Relaxed surfaces of Cr2Se2S (Pna21)

Miller indices refer to the conventional cell with roughly a = 6.5 Å, b = 6.3 Å, c = 9.0 Å. A slab's termination, or an adsorbate's site, needn't be the most stable one. Unless it was free, the lattice is the bulk crystal's, which may come from another functional.

A (001) slab (16 Cr, 8 S and 16 Se atoms, net moment 48 μB), relaxed in r2SCAN+rVV10 with the first 20 atoms held:
40
Lattice="6.2917 0 0 0 6.4976 0 0 0 30.448" pbc="T T F"
Se 0.881 2.537 11.613
Se 2.265 5.786 11.613
Cr 6.289 0.195 12.063
Cr 3.148 3.444 12.063
Se 4.38 1.543 13.01
Se 5.058 4.792 13.01
Cr 0.093 2.891 13.969
Cr 3.052 6.14 13.969
S 0.877 0.585 14.361
S 2.269 3.834 14.361
Se 4.026 0.711 16.087
Se 5.411 3.96 16.087
Cr 3.143 3.054 16.536
Cr 0.003 6.303 16.536
Se 1.234 1.706 17.484
Se 1.912 4.955 17.484
Cr 3.239 0.358 18.442
Cr 6.198 3.606 18.442
S 4.023 2.664 18.835
S 5.415 5.912 18.835
Se 4.068 0.74 7.091
Se 5.37 3.989 7.091
Cr 3.3 2.952 7.83
Cr 6.138 6.201 7.83
Se 1.195 1.68 8.402
Se 1.951 4.929 8.402
Cr 3.21 0.332 9.454
Cr 6.227 3.581 9.454
S 4.073 2.611 9.97
S 5.364 5.859 9.97
Se 0.901 2.53 20.49
Se 2.245 5.779 20.49
Cr 6.267 0.206 21.058
Cr 3.171 3.455 21.058
Se 4.344 1.545 22.153
Se 5.093 4.794 22.153
Cr 0.205 2.824 22.778
Cr 2.94 6.073 22.778
S 0.939 0.648 23.247
S 2.207 3.897 23.247

A (110) slab (24 Cr, 12 S and 24 Se atoms, net moment 72 μB), relaxed in r2SCAN+rVV10:
60
Lattice="8.9468 0 0 0 9.0445 0 0 0 27.5644" pbc="T T F"
Se 2.449 8.897 7.08
Se 4.175 5.723 7.261
Cr 1.449 1.976 7.919
Se 7.916 2.229 7.915
Cr 2.068 6.614 7.997
S 1.389 4.304 8.236
Se 4.564 2.271 8.801
S 5.785 8.16 9.024
Cr 8.087 4.502 9.112
Cr 7.893 0.165 9.28
Cr 3.667 4.519 9.292
Cr 3.57 0.095 9.37
Se 8.834 6.927 9.354
S 1.331 0.899 9.874
S 5.871 4.823 10.223
Se 2.984 6.762 10.334
Cr 5.423 7.071 11.106
Cr 5.333 2.667 11.291
Se 7.482 1.267 11.423
Se 8.914 4.277 11.386
Se 3.013 3.479 11.622
Se 4.428 0.373 11.695
Cr 0.837 6.647 11.789
Cr 0.915 2.013 11.873
Se 7.46 6.961 12.636
S 1.262 8.823 12.814
Se 4.359 6.596 13.364
S 5.731 3.489 13.558
Cr 7.92 0.144 13.673
Cr 7.907 4.666 13.677
Cr 3.433 4.379 13.887
Cr 3.446 8.901 13.891
S 1.258 5.556 14.006
Se 8.833 2.449 14.2
S 5.735 0.222 14.75
Se 2.986 2.083 14.929
Cr 5.388 7.032 15.691
Cr 5.311 2.398 15.775
Se 7.486 5.565 15.942
Se 8.901 8.672 15.87
Se 3.008 7.778 16.141
Se 4.44 4.768 16.178
Cr 0.86 6.378 16.274
Cr 0.95 1.974 16.458
Se 7.457 2.282 17.231
S 1.397 4.222 17.341
S 5.805 8.145 17.691
Se 4.361 2.118 18.21
Cr 8.043 8.949 18.194
Cr 8.141 4.526 18.272
Cr 3.42 8.88 18.284
S 1.312 0.884 18.54
Cr 3.614 4.542 18.452
Se 0.091 6.774 18.763
S 5.862 4.741 19.328
Cr 6.541 2.43 19.567
Se 3.443 6.816 19.65
Cr 5.923 7.069 19.645
Se 8.649 3.322 20.303
Se 6.923 0.147 20.485

A (013) slab (32 Cr, 16 S and 32 Se atoms, net moment 96 μB), relaxed in r2SCAN+rVV10 with the first 36 atoms held:
80
Lattice="6.4976 0 0 0 20.8881 0 0 0 24.646" pbc="T T F"
S 0.585 3.557 10.525
S 2.664 14.001 10.525
Se 0.711 7.135 10.739
Se 2.537 17.58 10.739
Cr 3.054 8.126 10.767
Se 1.706 10.257 10.805
Cr 0.195 18.57 10.767
Se 1.543 20.701 10.805
Cr 6.14 1.423 11.102
S 3.834 2.299 11.122
Se 4.955 9.644 11.095
Cr 3.606 11.867 11.102
S 5.912 12.743 11.122
Se 4.792 20.088 11.095
Se 3.96 5.884 11.332
Se 5.786 16.328 11.332
Cr 6.303 5.279 12.116
Cr 3.444 15.723 12.116
Cr 0.358 8.855 12.53
Cr 2.891 19.3 12.53
S 2.664 8.316 13.22
S 0.585 18.76 13.22
Se 0.711 1.45 13.433
Se 2.537 11.894 13.433
Cr 3.054 2.441 13.461
Se 1.706 4.572 13.499
Cr 0.195 12.885 13.461
Se 1.543 15.016 13.499
Se 4.955 3.959 13.79
Cr 3.606 6.182 13.797
S 5.912 7.058 13.816
Se 4.792 14.403 13.79
Cr 6.14 16.626 13.797
S 3.834 17.502 13.816
Se 3.96 0.199 14.027
Se 5.786 10.643 14.027
Se 2.369 2.189 7.926
S 0.163 9.173 7.906
Se 0.88 12.633 7.926
S 3.086 19.617 7.906
Se 1.409 5.539 7.967
Se 1.839 15.983 7.967
Se 4.71 4.811 8.101
Se 5.036 15.255 8.101
Cr 0.193 3.448 8.309
Cr 2.285 9.926 8.32
Cr 3.055 13.892 8.309
Cr 0.964 20.37 8.32
Se 5.68 1.183 8.509
S 3.544 8.005 8.521
Se 4.066 11.627 8.509
S 6.202 18.449 8.521
Cr 5.9 7.04 8.606
Cr 3.847 17.484 8.606
Cr 3.493 0.528 9.433
Cr 6.254 10.972 9.433
Cr 2.875 4.073 9.67
Cr 0.374 14.517 9.67
Cr 3.49 10.078 14.967
Cr 6.256 20.522 14.967
Cr 0.388 3.21 15.225
Cr 2.861 13.654 15.225
S 2.575 2.578 15.915
Cr 0.472 7.327 15.925
S 0.674 13.022 15.915
Cr 2.777 17.771 15.925
Se 2.99 6.279 16.155
Se 0.259 16.723 16.155
Cr 4.238 4.201 16.269
Cr 5.508 14.645 16.269
Cr 3.607 0.488 16.36
Cr 6.139 10.932 16.36
S 5.753 1.544 16.513
Se 1.616 9.488 16.522
S 3.993 11.988 16.513
Se 1.633 19.932 16.522
Se 4.97 8.725 16.632
Se 4.777 19.169 16.632
Se 6.419 5.07 16.86
Se 3.328 15.514 16.86

A (102) slab (24 Cr, 12 S and 24 Se atoms, net moment 72 μB), relaxed in r2SCAN+rVV10 with the first 22 atoms held:
60
Lattice="6.2917 0 0 0 15.7771 0 0 0 24.6477" pbc="T T F"
S 0.877 2.251 10.139
Se 2.265 8.093 10.825
Cr 0.093 4.373 11.123
S 4.023 11.851 11.317
Se 5.058 6.482 11.411
Cr 0.003 0.375 11.488
Cr 6.198 12.85 11.528
Se 1.912 14.504 11.504
Se 4.026 1.376 11.631
Cr 6.289 8.584 11.709
S 2.269 4.927 11.981
Se 0.881 10.769 12.667
Cr 3.052 7.049 12.965
S 5.415 14.527 13.16
Se 1.234 1.403 13.346
Cr 3.143 3.051 13.33
Se 4.38 9.158 13.253
Cr 3.239 15.526 13.371
Se 5.411 4.052 13.474
Cr 3.148 11.26 13.551
S 0.877 7.603 13.823
Se 2.265 13.445 14.509
Se 1.771 2.175 6.989
Se 4.858 1.388 7.315
Se 1.498 8.953 7.68
Se 4.012 11.81 7.84
S 4.204 6.793 7.923
Cr 6.116 10.641 8.105
Cr 0.545 0.351 8.216
Cr 6.26 3.173 8.211
S 2.573 15.122 8.182
Se 1.023 5.338 8.818
Cr 6.075 7.444 8.916
Cr 3.082 1.615 9.082
Se 4.292 3.795 9.519
Se 1.173 11.946 9.548
Cr 3.036 10.254 9.597
Cr 3.2 13.473 9.638
Cr 3.209 5.953 9.816
S 5.242 9.389 9.769
Se 5.459 14.569 9.752
Cr 0.057 9.697 14.834
S 3.939 1.278 15.025
Se 5.158 11.863 15.125
Cr 6.117 2.374 15.243
Se 4.124 6.616 15.174
Se 1.911 3.896 15.314
Cr 0.114 5.643 15.28
Cr 0.012 14.06 15.621
S 2.198 10.298 15.701
Cr 2.584 15.292 16.449
Cr 3.142 12.355 16.535
Cr 3.214 8.361 16.569
Se 0.513 0.662 16.791
S 5.341 4.066 16.811
Cr 3.276 5.131 16.819
Se 5.331 9.234 17.062
Se 1.425 6.727 17.261
Se 4.529 14.23 17.398
S 1.395 13.49 17.496
